TaAlPt3 (Cmcm)

TaAlPt3 was modelled from Ta2Ru3 (I4/mmm; itself a constructed crystal) by replacing 50% of the Ta by Nb in an ordered pattern, then replacing Nb by Al, then replacing Ru by Pt.

Method
r2SCAN: meta-GGA DFT (our DFT code), gave the structure
HSE06: hybrid DFT (our DFT code), relaxed for itself
SevenNet-0: machine-learned potential, relaxed for itself

Computing times, on virtual CPUs of a shared AMD EPYC server
Method | k-points | One run
r2SCAN (our DFT code) | 8×8×8 | 2 min on 1 CPU
r2SCAN (VASP) | 8×8×8 | not given
OFR2 (VASP) | 8×8×8 | not given
r2SCAN+SOC (our DFT code) | 8×8×8 | 1.9 min on 6 CPUs
HSE06 (our DFT code) | 8×8×8 | 53 s on 16 CPUs
SevenNet-0 | n/a | under 1 s on 1 CPU
One run is the wall time to compute the 10-atom cell from scratch, at fixed geometry with those k-points, plus any analysis of its bands, orbitals and charges, which differs between methods.

HSE06 tends to make a metal's bands too wide and its moments too large, so a GGA is often nearer to measurement. The density of states is a broadened average over interpolated bands, and can be 20% or more from the value at the Fermi level itself.

Structure
The crystal is orthorhombic (Cmcm). Its primitive cell in extended XYZ format, in Å:
10
Lattice="-3.3189 3.3189 0 -3.3251 -3.3251 0 1.6626 1.6626 7.1189" pbc="T T T"
Pt -1.663 -1.663 7.086
Pt -3.322 -0.003 0.033
Pt 0 0 2.701
Pt -3.322 -0.003 2.799
Pt -1.659 1.659 4.418
Pt -1.663 -1.663 4.32
Al 0 0 5.51
Al -1.659 1.659 1.609
Ta -3.322 -0.003 5.611
Ta -1.663 -1.663 1.508

Stability
At 0 K, r2SCAN finds it unstable, with imaginary vibration at the zone centre (down to 29i cm⁻¹).

Properties
Property | Method and value
Formation energy (eV/atom) | r2SCAN gives −0.836, HSE06 gives −0.960, SevenNet-0 gives −0.809
Volume per atom (Å³) | r2SCAN gives 15.71, HSE06 gives 15.63, SevenNet-0 gives 16.01
Density of states at E_F (states/eV per atom) | r2SCAN gives 0.31, HSE06 gives 0.25
Highest phonon at Γ (cm⁻¹) | r2SCAN gives 266, SevenNet-0 gives 260

It has no band gap in r2SCAN, and the states at the Fermi level are mainly Pt d and Ta d. It has none in HSE06 either.